Relaxed structures: arsenene on HfNI

In the stack, the two sheets are strained by up to about 3% to share a cell.

The stack (As14Hf14I14N14), relaxed in r2SCAN+rVV10:
56
Lattice="9.5935 0 0 4.7967 8.3082 0 0 0 26.0778" pbc="T T F"
I 2.056 0.396 6.969
I 8.223 1.582 6.969
I 4.797 2.769 6.969
I 10.964 3.956 6.969
I 7.537 5.143 6.969
I 4.112 6.33 6.969
I 10.279 7.517 6.969
Hf 0 0 9.173
Hf 6.167 1.187 9.173
Hf 2.741 2.374 9.173
Hf 8.908 3.561 9.174
Hf 5.482 4.748 9.173
Hf 11.649 5.934 9.174
Hf 8.223 7.121 9.174
N 4.111 0.792 9.587
N 10.279 1.978 9.588
N 6.852 3.164 9.587
N 3.427 4.352 9.588
N 9.593 5.539 9.588
N 6.167 6.726 9.588
N 12.334 7.912 9.588
N -0.001 0 11.33
N 6.166 1.187 11.33
N 2.742 2.376 11.33
N 8.908 3.561 11.331
N 5.483 4.746 11.33
N 11.648 5.934 11.331
N 8.224 7.122 11.33
Hf 4.111 0.792 11.743
Hf 10.279 1.978 11.744
Hf 6.852 3.164 11.743
Hf 3.427 4.352 11.744
Hf 9.593 5.539 11.745
Hf 6.167 6.725 11.743
Hf 12.334 7.913 11.743
I 2.053 0.401 13.944
I 4.115 6.325 13.944
I 8.218 1.58 13.952
I 4.798 2.77 13.958
I 10.962 3.956 13.96
I 7.542 5.146 13.954
I 10.279 7.516 13.958
As 5.794 0.962 17.704
As 9.223 2.151 17.709
As 3.05 3.336 17.705
As 6.473 4.52 17.709
As 9.905 5.708 17.703
As 13.327 6.899 17.715
As 7.164 8.077 17.715
As 0.31 0.172 19.075
As 3.738 1.358 19.068
As 7.163 2.543 19.07
As 10.59 3.733 19.071
As 4.42 4.917 19.071
As 7.849 6.1 19.071
As 11.271 7.293 19.071
